Relaxed point defects in Al3SbTe3 (Pc)

Each is one defect in a periodic cell, named by the atoms that it adds and removes. Nearby atoms may have rearranged, and its site needn't be the most stable one. Unless it was free, the lattice is the bulk crystal's, which may come from another functional.

One Te vacancy (Al24Sb8Te23, charge +2), relaxed in r2SCAN+rVV10:
55
Lattice="-8.5383 -8.5259 -0.0211 8.5383 -8.5259 0.0211 -8.5074 0 11.917" pbc="T T T"
Al -4.236 -11.756 0.007
Al 4.338 -7.478 0.168
Te -2.095 -2.938 1.409
Te -2.026 -16.04 1.481
Sb 2.057 -11.685 1.491
Te -6.591 -7.551 1.526
Te 2.004 -7.554 1.485
Sb 2.081 -3.198 1.466
Te -2.123 -11.511 1.55
Al -2.215 -13.863 2.819
Al 2.197 -5.377 2.959
Al -6.394 -5.318 2.973
Al -6.301 -9.689 3.158
Al 2.267 -9.609 3.178
Al -2.223 -4.638 3.333
Te -8.643 -9.556 4.415
Te -4.111 -9.542 4.435
Te -0.09 -9.517 4.427
Te -4.058 -1.128 4.449
Te -4.254 -14.042 4.539
Sb -0.071 -13.875 4.451
Sb 0.02 -5.35 4.514
Te -4.292 -5.574 4.597
Al -4.313 -11.708 5.807
Al -4.359 -3.204 5.921
Al -8.46 -11.668 5.998
Al 0.025 -11.69 5.952
Al -8.426 -7.452 6.075
Al 0.075 -7.49 6.165
Te -10.776 -7.552 7.343
Te -6.247 -16.022 7.404
Sb -2.178 -11.723 7.438
Te -2.252 -7.551 7.428
Te -6.226 -7.508 7.367
Te -6.342 -11.502 7.54
Sb -2.157 -3.225 7.469
Te -6.432 -3.042 7.563
Al -6.476 -13.853 8.746
Al -6.452 -5.405 8.806
Al -10.573 -5.411 8.868
Al -10.494 -9.604 9.027
Al -2.072 -5.41 8.976
Al -2.032 -9.632 9.104
Te -12.895 -9.673 10.263
Sb -4.271 -13.832 10.352
Te -8.393 -9.505 10.445
Te -4.381 -9.539 10.373
Sb -4.301 -5.391 10.423
Te -8.377 -1.012 10.391
Te -8.475 -14.036 10.507
Te -8.52 -5.571 10.516
Al -13.302 -7.525 11.607
Al -8.499 -3.203 11.693
Al -8.589 -11.693 11.762
Al -4.278 -11.673 11.917

One Te vacancy (Al24Sb8Te23, charge -2), loosely relaxed in r2SCAN+rVV10:
55
Lattice="-8.5383 -8.5259 -0.0211 8.5383 -8.5259 0.0211 -8.5074 0 11.917" pbc="T T T"
Al -4.37 -11.718 -0.009
Al -4.164 -7.474 0.121
Al 4.379 -7.51 0.176
Al -3.17 -3.455 0.486
Sb 2.295 -11.749 1.364
Te -6.513 -7.523 1.436
Sb 1.84 -3.172 1.362
Te -1.985 -16.003 1.503
Te -2.176 -11.535 1.516
Te 2.032 -7.543 1.461
Te -2.059 -7.427 1.55
Al -2.608 -5.05 2.562
Al -2.249 -13.833 2.839
Al 2.022 -5.315 2.926
Al -6.338 -9.657 3.047
Al -6.43 -5.315 2.951
Al 2.247 -9.705 3.069
Sb -0.285 -5.251 4.284
Te -4.072 -1.126 4.349
Te -4.158 -9.575 4.392
Te -8.649 -9.537 4.398
Te -4.358 -13.996 4.472
Sb -0.107 -13.835 4.47
Te -0.061 -9.506 4.453
Te -4.349 -5.577 4.573
Al -4.344 -11.696 5.815
Al -4.346 -3.231 5.787
Al -8.512 -11.713 5.914
Al 0.011 -11.658 5.997
Al 0.025 -7.31 6.034
Al -8.459 -7.444 6.072
Te -6.307 -15.849 7.361
Te -10.793 -7.561 7.367
Te -6.286 -7.531 7.421
Te -2.272 -7.516 7.422
Sb -2.189 -3.194 7.431
Sb -2.209 -11.705 7.467
Te -6.393 -11.492 7.517
Te -6.371 -3.02 7.514
Al -6.466 -5.371 8.785
Al -6.382 -13.777 8.897
Al -10.625 -5.417 8.927
Al -2.086 -5.364 8.96
Al -10.553 -9.631 9.087
Al -2.014 -9.579 9.145
Te -8.311 -1.013 10.311
Te -12.905 -9.554 10.352
Te -8.384 -9.549 10.423
Sb -4.317 -5.401 10.421
Te -8.496 -14.003 10.51
Te -8.49 -5.479 10.454
Sb -12.734 -5.282 10.528
Te -4.124 -9.793 10.746
Al -9.057 -3.085 11.725
Al -8.501 -11.69 11.855

One Te vacancy (Al24Sb8Te23, charge +1, atomic moments summing to 0.4 μB), relaxed in r2SCAN+rVV10:
55
Lattice="-8.5383 -8.5259 -0.0211 8.5383 -8.5259 0.0211 -8.5074 0 11.917" pbc="T T T"
Al -4.065 -7.522 0.214
Al 4.367 -7.472 0.174
Te -2.105 -2.856 1.221
Sb 2.086 -11.74 1.443
Te -6.484 -7.558 1.425
Sb 2.086 -3.178 1.435
Te -2.032 -16.037 1.55
Te -2.134 -11.498 1.527
Te 2.054 -7.578 1.53
Al -2.263 -13.825 2.826
Al -6.425 -5.394 2.943
Al 2.075 -5.333 2.969
Al 2.351 -9.699 3.127
Al -6.28 -9.625 3.101
Al -2.54 -3.958 3.512
Sb -0.099 -13.852 4.439
Te -8.588 -9.559 4.436
Te -4.106 -9.579 4.438
Te 0.014 -9.522 4.41
Sb -0.215 -5.217 4.388
Te -3.872 -1.488 4.405
Te -4.331 -14.04 4.515
Te -4.294 -5.643 4.528
Al -4.343 -11.729 5.822
Al -8.438 -11.689 6.015
Al 0.026 -11.681 5.963
Al -0.002 -7.367 6.045
Al -8.473 -7.432 6.066
Al -4.391 -3.444 6.063
Te -6.257 -7.507 7.334
Te 2.201 -7.499 7.324
Sb -2.19 -11.736 7.427
Te -10.804 -7.563 7.352
Te -2.281 -7.538 7.394
Sb -2.136 -3.253 7.516
Te -6.341 -11.565 7.593
Te -6.45 -3.046 7.626
Al -6.43 -13.936 8.797
Al -6.459 -5.442 8.827
Al -10.625 -5.41 8.893
Al -2.045 -5.443 8.999
Al -10.588 -9.619 9.076
Al -2.057 -9.627 9.068
Te -12.924 -9.535 10.35
Te -4.415 -9.491 10.328
Te 0.162 -9.527 10.332
Te -8.427 -9.521 10.427
Sb -12.814 -5.441 10.394
Sb -4.293 -5.386 10.428
Te -8.463 -14.082 10.538
Te -8.528 -5.587 10.518
Al -8.467 -3.191 11.632
Al -8.591 -11.707 11.752
Al -4.284 -11.702 11.78
Al -12.744 -11.697 11.862

One Te vacancy (Al24Sb8Te23, charge -1, atomic moments summing to 0.4 μB), loosely relaxed in r2SCAN+rVV10:
55
Lattice="-8.5383 -8.5259 -0.0211 8.5383 -8.5259 0.0211 -8.5074 0 11.917" pbc="T T T"
Al -4.189 -7.473 0.106
Al 4.378 -7.508 0.186
Al -3.412 -3.417 0.43
Sb 2.303 -11.749 1.408
Te -6.521 -7.528 1.431
Sb 1.88 -3.191 1.396
Te -1.988 -16.001 1.507
Te -2.147 -11.522 1.513
Te 2.032 -7.547 1.464
Te -2.043 -7.377 1.488
Al -2.481 -5.042 2.566
Al -2.239 -13.825 2.84
Al 2.065 -5.337 2.947
Al -6.41 -5.344 2.959
Al 2.274 -9.676 3.096
Al -6.34 -9.649 3.059
Sb -0.24 -5.249 4.299
Te -4.157 -9.559 4.391
Te -8.655 -9.533 4.391
Te -0.064 -9.516 4.425
Te -4.045 -1.104 4.356
Te -4.33 -13.999 4.497
Sb -0.091 -13.838 4.463
Te -4.284 -5.524 4.525
Al -4.346 -11.684 5.811
Al -4.338 -3.2 5.804
Al -8.511 -11.695 5.919
Al 0.022 -11.659 5.982
Al 0.01 -7.34 6.029
Al -8.46 -7.443 6.07
Te -6.334 -15.879 7.368
Sb -2.202 -11.714 7.446
Te -10.796 -7.572 7.365
Te -6.281 -7.499 7.411
Te -2.276 -7.529 7.429
Sb -2.183 -3.199 7.439
Te -6.395 -11.479 7.515
Te -6.381 -2.996 7.521
Al -6.476 -5.344 8.794
Al -6.417 -13.779 8.861
Al -10.643 -5.421 8.904
Al -2.091 -5.371 8.964
Al -10.552 -9.633 9.09
Al -2.031 -9.61 9.123
Te -12.912 -9.558 10.348
Te -8.375 -9.534 10.422
Sb -4.322 -5.407 10.422
Te -8.4 -1.055 10.433
Te -8.496 -14.014 10.509
Te -8.527 -5.5 10.47
Sb -12.772 -5.304 10.482
Te -4.16 -9.788 10.711
Al -8.476 -11.688 11.82
Al -9.008 -3.173 11.805
Al -12.849 -11.72 11.901

One Sb vacancy (Al24Sb7Te24, charge +3), relaxed in r2SCAN+rVV10:
55
Lattice="-8.5383 -8.5259 -0.0211 8.5383 -8.5259 0.0211 -8.5074 0 11.917" pbc="T T T"
Al -4.141 -7.475 0.197
Al 4.384 -7.449 0.232
Te -1.934 -16.044 1.448
Te -1.937 -7.52 1.448
Te -2.12 -11.527 1.515
Te 2.027 -7.554 1.546
Te -6.522 -7.525 1.46
Sb 2.049 -3.173 1.459
Te -2.093 -2.987 1.527
Al -2.211 -13.89 2.78
Al -2.138 -5.354 2.765
Al 2.15 -5.317 2.991
Al -6.309 -9.66 3.133
Al -6.34 -5.946 3.496
Al 2.31 -8.951 3.762
Te -3.939 -1.175 4.312
Te -4.082 -9.565 4.379
Te -8.647 -9.53 4.415
Te -0.131 -9.536 4.444
Te -4.243 -14.011 4.505
Sb -0.124 -13.817 4.502
Sb -0.064 -5.304 4.462
Te -4.087 -5.47 4.586
Al -4.312 -11.689 5.798
Al -4.329 -3.168 5.91
Al -8.511 -11.663 5.973
Al 0.063 -11.658 6.052
Al -8.531 -7.453 6.113
Al -0.041 -7.403 6.12
Te -6.298 -7.499 7.35
Te -10.877 -7.545 7.361
Te -2.366 -7.547 7.387
Te 2.189 -7.528 7.371
Sb -2.194 -11.72 7.459
Te -6.36 -11.509 7.5
Sb -2.176 -3.198 7.494
Te -6.363 -2.99 7.581
Al -6.468 -13.855 8.684
Al -6.459 -5.372 8.783
Al -10.635 -5.407 8.908
Al -2.151 -5.43 8.944
Al -10.615 -9.578 9.067
Al -2.047 -9.594 9.072
Sb -4.366 -13.954 10.398
Te -12.939 -9.5 10.385
Te -8.381 -9.544 10.377
Te -4.432 -9.497 10.39
Te 0.138 -9.51 10.388
Te -8.493 -14.116 10.458
Te -8.511 -5.536 10.482
Sb -4.34 -5.378 10.452
Al -9.126 -11.748 11.304
Al -3.729 -11.702 11.526
Al -8.536 -3.166 11.694
Al -12.804 -11.676 11.882

One Sb vacancy (Al24Sb7Te24, charge -3), relaxed in r2SCAN+rVV10:
55
Lattice="-8.5383 -8.5259 -0.0211 8.5383 -8.5259 0.0211 -8.5074 0 11.917" pbc="T T T"
Al -4.225 -11.641 0.04
Al 4.193 -11.602 0.177
Al -4.204 -7.385 0.155
Al 4.292 -7.361 0.201
Al 0.235 -11.415 0.279
Te -2.008 -7.484 1.449
Te 2.018 -7.483 1.418
Te -2.024 -15.975 1.472
Sb -6.443 -11.686 1.499
Te -6.523 -7.5 1.472
Te -2.136 -11.505 1.621
Te -2.068 -3.041 1.587
Al 2.343 -11.526 1.887
Al -2.148 -13.842 2.878
Al -2.176 -5.36 2.885
Al 2.19 -5.422 2.93
Al -6.256 -5.272 2.956
Al -6.356 -9.582 3.132
Te 3.606 -10.058 3.842
Te -8.691 -9.474 4.443
Te -4.239 -14.045 4.547
Sb 0.011 -13.819 4.485
Te -4.195 -9.544 4.487
Te -0.276 -9.451 4.491
Sb 0.001 -5.346 4.473
Te -4.176 -5.706 4.621
Al -4.422 -3.268 5.621
Al -4.324 -11.712 5.838
Al -8.516 -11.668 5.933
Al 0.004 -11.562 5.926
Al 0.089 -7.486 6.114
Al -8.438 -7.374 6.119
Sb -2.248 -3.093 7.349
Te -10.77 -7.501 7.426
Te -6.295 -15.989 7.507
Sb -2.179 -11.664 7.47
Te -6.393 -11.529 7.517
Te -6.263 -7.474 7.465
Te -6.367 -3.016 7.471
Te -2.156 -7.406 7.567
Al -6.436 -5.294 8.813
Al -6.465 -13.828 8.881
Al -10.659 -5.317 8.954
Al -2.031 -5.192 9.013
Al -10.54 -9.596 9.099
Al -2.008 -9.56 9.153
Te -12.878 -9.494 10.401
Te -8.389 -9.477 10.445
Te -4.3 -9.472 10.441
Sb -4.275 -5.265 10.429
Te -8.354 -1.029 10.445
Sb -4.306 -13.775 10.479
Te -8.507 -5.481 10.489
Te -8.463 -13.732 10.622
Al -8.556 -3.185 11.823

One Sb vacancy (Al24Sb7Te24, charge +1), relaxed in r2SCAN+rVV10:
55
Lattice="-8.5383 -8.5259 -0.0211 8.5383 -8.5259 0.0211 -8.5074 0 11.917" pbc="T T T"
Al -4.145 -7.507 0.089
Al 4.366 -7.547 0.239
Al 3.992 -12.048 0.491
Te -6.454 -7.431 1.39
Te -1.953 -16.043 1.472
Te -2.154 -11.509 1.51
Te -1.978 -7.561 1.454
Te 2.004 -7.495 1.542
Sb 2.022 -3.104 1.475
Te -2.156 -3.139 1.599
Al -6.017 -4.967 2.483
Al -2.097 -13.865 2.806
Al -2.131 -5.437 2.89
Al 2.183 -5.269 3.014
Al -6.274 -9.506 3.089
Al 2.259 -8.971 3.697
Sb 0.208 -13.705 4.2
Te -4.005 -1.196 4.297
Te -4.088 -9.566 4.421
Te -8.605 -9.496 4.39
Te -4.184 -14.023 4.491
Te -0.157 -9.478 4.485
Te -4.291 -5.536 4.459
Sb -0.015 -5.35 4.532
Al -4.3 -11.715 5.801
Al -4.337 -3.273 5.831
Al -8.34 -7.317 5.936
Al 0.057 -11.705 5.956
Al -8.481 -11.65 5.952
Al -0.002 -7.422 6.241
Te -10.724 -7.479 7.271
Sb -2.174 -11.719 7.436
Te -6.288 -7.537 7.445
Sb -2.18 -3.22 7.43
Te -6.343 -11.557 7.504
Te -2.359 -7.587 7.498
Te 2.234 -7.558 7.465
Te -6.371 -3.031 7.528
Al -6.402 -13.887 8.777
Al -6.46 -5.378 8.803
Al -10.639 -5.377 8.917
Al -10.583 -9.568 8.961
Al -2.15 -5.413 8.964
Al -2.179 -9.716 9.232
Te -12.896 -9.563 10.309
Te -8.365 -9.563 10.305
Sb -4.305 -13.896 10.444
Te -8.467 -1.048 10.415
Te -8.497 -14.087 10.494
Te -8.517 -5.541 10.496
Sb -4.343 -5.429 10.474
Te -4.482 -9.77 10.72
Al -9.134 -11.717 11.323
Al -8.648 -3.209 11.772
Al -12.83 -11.706 11.874

One Sb vacancy (Al24Sb7Te24, charge -1), relaxed in r2SCAN+rVV10:
55
Lattice="-8.5383 -8.5259 -0.0211 8.5383 -8.5259 0.0211 -8.5074 0 11.917" pbc="T T T"
Al -4.158 -7.507 0.071
Al 4.3 -7.518 0.213
Al 0.111 -11.198 0.338
Al 4.079 -12.067 0.609
Te -1.975 -7.565 1.416
Te -6.469 -7.471 1.365
Te 1.926 -7.468 1.386
Te -2.033 -16.028 1.485
Sb 2.085 -3.196 1.506
Te -2.237 -11.48 1.631
Te -2.032 -3.159 1.642
Al 1.513 -9.988 2.5
Al -5.927 -5.012 2.485
Al -2.104 -13.841 2.821
Al -2.074 -5.473 2.897
Al 2.219 -5.41 3.018
Al -6.339 -9.551 3.076
Te 3.809 -9.994 3.832
Sb 0.238 -13.706 4.177
Te -8.673 -9.479 4.388
Te -4.172 -14.078 4.544
Te -4.228 -9.547 4.505
Te -0.313 -9.464 4.481
Te -4.218 -5.669 4.467
Sb 0.036 -5.374 4.543
Al -4.425 -3.303 5.641
Al -4.358 -11.738 5.823
Al 0.005 -11.661 5.891
Al -8.494 -11.646 5.941
Al -8.297 -7.306 5.939
Al 0.132 -7.464 6.217
Te -10.663 -7.481 7.29
Sb -2.239 -3.147 7.342
Sb -2.197 -11.685 7.429
Te -6.203 -7.478 7.399
Te -6.381 -3.007 7.439
Te -6.388 -11.544 7.539
Te -6.27 -16.008 7.596
Te -2.163 -7.48 7.648
Al -6.426 -5.326 8.767
Al -6.468 -13.821 8.948
Al -10.641 -5.347 8.899
Al -10.524 -9.586 9.002
Al -2.008 -5.225 9.076
Al -2.121 -9.696 9.269
Te -12.865 -9.583 10.317
Te -8.368 -9.427 10.357
Te -8.497 -5.511 10.439
Sb -4.297 -5.396 10.433
Sb -12.803 -5.333 10.455
Te -8.415 -1.065 10.457
Te -8.441 -13.636 10.74
Te -4.425 -9.808 10.772
Al -8.566 -3.244 11.794
Al -12.765 -11.72 11.893

One Sb vacancy (Al24Sb7Te24, charge +2, atomic moments summing to 0.3 μB), loosely relaxed in r2SCAN+rVV10:
55
Lattice="-8.5383 -8.5259 -0.0211 8.5383 -8.5259 0.0211 -8.5074 0 11.917" pbc="T T T"
Al -4.206 -7.466 0.301
Al 4.33 -7.481 0.301
Te -1.913 -16.016 1.393
Te -2.104 -11.531 1.391
Te -1.922 -7.482 1.421
Sb 2.024 -3.183 1.405
Te -2.104 -2.96 1.473
Te 2.08 -7.6 1.784
Te -6.468 -7.373 1.766
Al -2.138 -13.851 2.708
Al -2.111 -5.291 2.695
Al 2.167 -5.276 2.989
Al -6.337 -9.68 3.079
Te -4.094 -9.565 4.327
Al 2.39 -8.544 4.347
Al -6.23 -6.359 4.267
Te -3.928 -1.186 4.251
Te -8.699 -9.599 4.359
Te -0.078 -9.582 4.398
Sb -0.071 -5.285 4.438
Te -4.175 -13.938 4.453
Sb -0.114 -13.79 4.474
Te -3.902 -5.356 4.637
Al -4.263 -11.655 5.8
Al -4.255 -3.089 5.928
Al -8.541 -11.675 5.997
Al -8.788 -7.456 5.968
Al -0.242 -7.45 5.996
Al 0.026 -11.657 6.061
Te -6.365 -7.442 6.955
Te 2.091 -7.599 7.139
Te -10.977 -7.598 7.397
Te -2.433 -7.59 7.431
Sb -2.205 -11.719 7.509
Te -6.345 -11.54 7.477
Sb -10.7 -11.714 7.574
Te -6.35 -3.002 7.556
Al -6.401 -13.913 8.607
Al -6.432 -5.394 8.679
Al -10.698 -5.435 8.929
Al -2.149 -5.47 8.972
Al -10.602 -9.564 9.161
Al -2.101 -9.622 9.167
Te -8.433 -14.168 10.391
Sb -4.404 -14.006 10.415
Te -12.965 -9.469 10.431
Te -8.346 -9.496 10.417
Te 0.142 -9.494 10.398
Te -4.495 -9.449 10.406
Te -8.48 -5.577 10.394
Sb -4.375 -5.442 10.444
Al -9.187 -11.769 11.098
Al -3.386 -11.699 11.169
Al -8.59 -3.189 11.648
Al -12.828 -11.703 11.837

One Sb vacancy (Al24Sb7Te24, charge -2, atomic moments summing to 0.6 μB), relaxed in r2SCAN+rVV10:
55
Lattice="-8.5383 -8.5259 -0.0211 8.5383 -8.5259 0.0211 -8.5074 0 11.917" pbc="T T T"
Al -4.202 -11.636 0.036
Al 4.24 -11.587 0.18
Al 0.172 -11.457 0.18
Al -4.184 -7.387 0.154
Al 4.301 -7.361 0.204
Te -6.514 -7.519 1.45
Te 2.001 -7.452 1.383
Te -2.05 -16.009 1.523
Sb -6.414 -11.674 1.504
Te -2.002 -7.504 1.48
Te -2.118 -11.505 1.628
Te -2.065 -3.031 1.632
Al 2.273 -11.618 1.758
Al -2.155 -13.846 2.885
Al -2.165 -5.372 2.892
Al 2.201 -5.412 2.921
Al -6.275 -5.303 2.933
Al -6.284 -9.568 3.129
Te 3.288 -10.073 3.822
Te -8.622 -9.465 4.442
Sb 0.014 -13.833 4.48
Te -4.134 -9.531 4.518
Te 0.02 -9.482 4.497
Sb 0.016 -5.34 4.472
Te -4.244 -14.037 4.553
Te -4.2 -5.671 4.605
Al -4.497 -3.275 5.656
Al -4.344 -11.708 5.844
Al -8.508 -11.658 5.928
Al 0.002 -11.633 5.977
Al -8.415 -7.375 6.131
Al 0.131 -7.434 6.155
Sb -2.27 -3.063 7.306
Te -10.759 -7.483 7.411
Te -6.265 -15.978 7.538
Sb -2.201 -11.644 7.473
Te -6.401 -11.514 7.535
Te -6.248 -7.46 7.485
Te -2.167 -7.44 7.512
Te -6.396 -3.013 7.53
Al -6.456 -13.809 8.899
Al -6.442 -5.31 8.865
Al -2.065 -5.196 8.941
Al -10.649 -5.307 8.953
Al -10.559 -9.58 9.079
Al -2.01 -9.552 9.162
Te -12.88 -9.492 10.399
Te -8.403 -9.475 10.416
Te -4.308 -9.472 10.445
Sb -4.259 -5.266 10.432
Sb -4.293 -13.762 10.493
Te -8.524 -5.467 10.526
Te -8.361 -1.007 10.457
Te -8.513 -13.764 10.573
Al -8.54 -3.151 11.849

One Al vacancy (Al23Sb8Te24, charge -3), relaxed in r2SCAN+rVV10:
55
Lattice="-8.5383 -8.5259 -0.0211 8.5383 -8.5259 0.0211 -8.5074 0 11.917" pbc="T T T"
Al -4.246 -11.666 -0.011
Al -4.191 -7.334 0.05
Al 4.361 -7.49 0.084
Sb 2.33 -11.72 1.272
Te -6.511 -7.512 1.44
Te -2.036 -16.029 1.485
Te -2.117 -11.553 1.547
Te -2.072 -7.535 1.494
Te 2.044 -7.525 1.459
Sb 2.063 -3.187 1.462
Te -2.229 -3.046 1.511
Al -2.2 -13.872 2.83
Al -2.193 -5.287 2.751
Al -6.383 -5.254 2.879
Al 2.209 -9.74 3.037
Al 2.157 -5.373 2.977
Al -6.322 -9.606 3.091
Sb -0.045 -13.861 4.44
Te -8.651 -9.539 4.415
Te -0.106 -9.546 4.44
Sb -0.069 -5.376 4.441
Te -4.255 -14.007 4.534
Te -4.167 -9.552 4.465
Te 4.322 -9.538 4.503
Te -4.261 -5.499 4.492
Al -4.345 -3.197 5.789
Al -8.502 -11.72 5.93
Al -4.336 -11.694 5.857
Al -0.016 -11.694 5.983
Al 0.123 -7.457 6.117
Al -8.434 -7.436 6.085
Te -6.249 -16.067 7.429
Te -10.758 -7.531 7.406
Te -2.197 -7.525 7.423
Sb -2.193 -3.188 7.419
Sb -2.208 -11.702 7.495
Te -6.406 -11.61 7.528
Te -6.284 -7.523 7.45
Te -6.4 -3.067 7.505
Al -6.497 -5.374 8.832
Al -6.354 -13.953 8.879
Al -2.093 -5.364 8.946
Al -10.773 -5.382 9.009
Al -10.566 -9.623 9.081
Al -2.118 -9.584 9.199
Te -8.401 -9.569 10.409
Te -12.9 -9.517 10.372
Te -4.366 -9.523 10.439
Sb -4.315 -5.318 10.421
Te -8.398 -1.07 10.404
Te -8.519 -14.021 10.484
Te -8.555 -5.49 10.504
Sb -4.348 -13.629 10.585
Al -8.477 -11.711 11.856
Al -8.699 -3.174 11.866

One Al vacancy (Al23Sb8Te24, charge -2, atomic moments summing to 0.5 μB), relaxed in r2SCAN+rVV10:
55
Lattice="-8.5383 -8.5259 -0.0211 8.5383 -8.5259 0.0211 -8.5074 0 11.917" pbc="T T T"
Al 4.372 -7.499 0.077
Al -4.177 -7.401 0.177
Te -2.431 -3.281 1.202
Sb 2.255 -11.759 1.257
Te 2.051 -7.526 1.444
Te -2.025 -16.053 1.477
Te -2.031 -7.593 1.546
Te -6.525 -7.529 1.469
Sb 2.044 -3.175 1.492
Te -2.152 -11.562 1.558
Al -2.213 -13.892 2.826
Al -2.206 -5.334 2.783
Al -6.399 -5.272 2.901
Al 2.255 -9.733 3.001
Al 2.163 -5.379 2.977
Al -6.31 -9.606 3.136
Sb -0.064 -13.846 4.443
Te -8.654 -9.53 4.427
Te -0.045 -9.539 4.439
Sb -0.063 -5.333 4.441
Te -4.135 -1.063 4.391
Te -4.259 -14.029 4.539
Te -4.141 -9.559 4.481
Te -4.274 -5.514 4.509
Al -4.338 -3.194 5.787
Al -4.328 -11.71 5.858
Al -8.504 -11.692 5.958
Al 0.001 -11.683 5.986
Al -8.461 -7.408 6.095
Al 0.135 -7.429 6.112
Te -6.229 -15.999 7.445
Te -10.783 -7.487 7.442
Te -6.293 -7.514 7.43
Te -2.191 -7.508 7.406
Sb -2.198 -3.156 7.435
Sb -2.195 -11.672 7.493
Te -6.393 -11.56 7.542
Te -6.386 -3.04 7.508
Al -6.467 -5.364 8.811
Al -6.412 -13.874 8.894
Al -2.097 -5.35 8.936
Al -10.685 -5.324 9.023
Al -10.572 -9.591 9.101
Al -2.108 -9.555 9.185
Te -8.399 -9.568 10.415
Te -12.912 -9.483 10.387
Te -4.372 -9.514 10.397
Sb -4.31 -5.314 10.424
Te -8.397 -1.045 10.409
Te -8.541 -14.036 10.502
Te -8.499 -5.496 10.515
Sb -4.308 -13.725 10.613
Al -8.542 -11.715 11.842
Al -8.665 -3.166 11.84
Al -12.784 -11.655 11.905

One interstitial Te atom (Al24Sb8Te25, charge -2), loosely relaxed in r2SCAN+rVV10:
57
Lattice="-8.5383 -8.5259 -0.0211 8.5383 -8.5259 0.0211 -8.5074 0 11.917" pbc="T T T"
Al 4.299 -11.696 0.014
Al -4.197 -7.435 0.083
Al 4.424 -7.454 0.251
Te -1.908 -3.2 1.214
Sb 2.029 -3.191 1.336
Te -1.859 -15.8 1.436
Te -6.504 -7.48 1.445
Sb 2.082 -11.657 1.521
Te -2.172 -11.496 1.525
Te -2.103 -7.663 1.506
Te 2.109 -7.572 1.577
Al -2.146 -5.389 2.668
Al -2.221 -13.766 2.915
Al 2.167 -5.324 2.93
Al -6.299 -9.645 3.01
Al -6.381 -5.313 2.999
Al 2.338 -9.706 3.415
Te -3.56 -1.019 3.728
Te -0.372 -9.4 4.285
Te -4.175 -9.562 4.415
Te -8.58 -9.534 4.371
Te -4.14 -5.519 4.42
Sb -0.058 -5.297 4.398
Sb -0.063 -13.776 4.523
Te -4.302 -13.984 4.567
Al -3.784 -3.067 5.3
Al -8.455 -11.669 5.929
Al -4.336 -11.668 5.867
Te -6.077 -2.132 5.883
Al 0.027 -11.541 6.029
Al -8.467 -7.426 6.042
Al 0 -7.439 6.008
Te -10.827 -7.556 7.308
Te -6.246 -7.457 7.296
Te -2.309 -7.514 7.372
Te 2.135 -7.468 7.446
Sb -2.141 -3.181 7.403
Sb -2.19 -11.691 7.5
Te -6.388 -11.482 7.538
Al -6.52 -13.825 8.774
Te -7.085 -3.099 8.837
Al -10.615 -5.439 8.93
Al -2.16 -5.383 8.911
Al -10.594 -9.601 9.031
Al -6.655 -5.613 9.036
Al -2.098 -9.543 9.135
Te -12.928 -9.523 10.325
Sb -4.351 -13.861 10.368
Te -8.41 -9.608 10.362
Sb -4.334 -5.451 10.441
Te -8.558 -13.995 10.465
Te -4.44 -9.502 10.45
Te -8.728 -6.001 10.669
Te -0.232 -9.22 10.803
Al -8.357 -3.308 11.221
Al -12.771 -11.724 11.834
Al -8.584 -11.71 11.807

One interstitial Te atom (Al24Sb8Te25, charge -1, atomic moments summing to 0.6 μB), loosely relaxed in r2SCAN+rVV10:
57
Lattice="-8.5383 -8.5259 -0.0211 8.5383 -8.5259 0.0211 -8.5074 0 11.917" pbc="T T T"
Al 4.303 -11.689 0.023
Al -4.2 -7.443 0.068
Al 4.431 -7.46 0.255
Te -1.937 -3.164 1.288
Sb 2.041 -3.198 1.335
Te -6.514 -7.495 1.414
Te -1.884 -15.834 1.503
Sb 2.073 -11.671 1.515
Te -2.165 -11.488 1.537
Te -2.082 -7.644 1.463
Te 2.095 -7.577 1.55
Al -2.154 -5.397 2.681
Al -2.211 -13.755 2.934
Al 2.158 -5.338 2.925
Al -6.319 -9.64 3.001
Al -6.391 -5.342 2.97
Al 2.263 -9.69 3.365
Te -3.646 -1.066 3.778
Te -0.331 -9.407 4.317
Te -4.178 -9.57 4.39
Te -8.606 -9.525 4.368
Te -4.167 -5.585 4.413
Sb -0.061 -5.293 4.398
Sb -0.036 -13.766 4.535
Te -4.309 -13.989 4.558
Al -3.787 -3.167 5.318
Al -8.446 -11.661 5.926
Al -4.353 -11.67 5.853
Al 0.082 -11.539 6.04
Al 0.014 -7.41 6.032
Te -5.965 -2.06 6.033
Al -8.465 -7.425 6.051
Te -10.827 -7.543 7.312
Te -6.237 -7.517 7.293
Te -6.394 -15.94 7.446
Te -2.305 -7.519 7.368
Sb -2.128 -3.195 7.399
Sb -2.19 -11.687 7.453
Te -6.388 -11.453 7.541
Te -7.081 -3.165 8.703
Al -6.525 -13.78 8.797
Al -10.639 -5.41 8.908
Al -2.148 -5.391 8.911
Al -10.612 -9.603 9.018
Al -6.593 -5.664 9.012
Al -2.123 -9.566 9.107
Te -12.945 -9.535 10.31
Sb -4.349 -13.849 10.377
Te -8.427 -9.578 10.351
Te -8.563 -13.987 10.484
Te -4.443 -9.504 10.454
Sb -4.314 -5.445 10.453
Te -0.193 -9.263 10.726
Te -8.701 -5.891 10.652
Al -8.381 -3.264 11.296
Al -12.755 -11.714 11.838
Al -8.596 -11.684 11.804
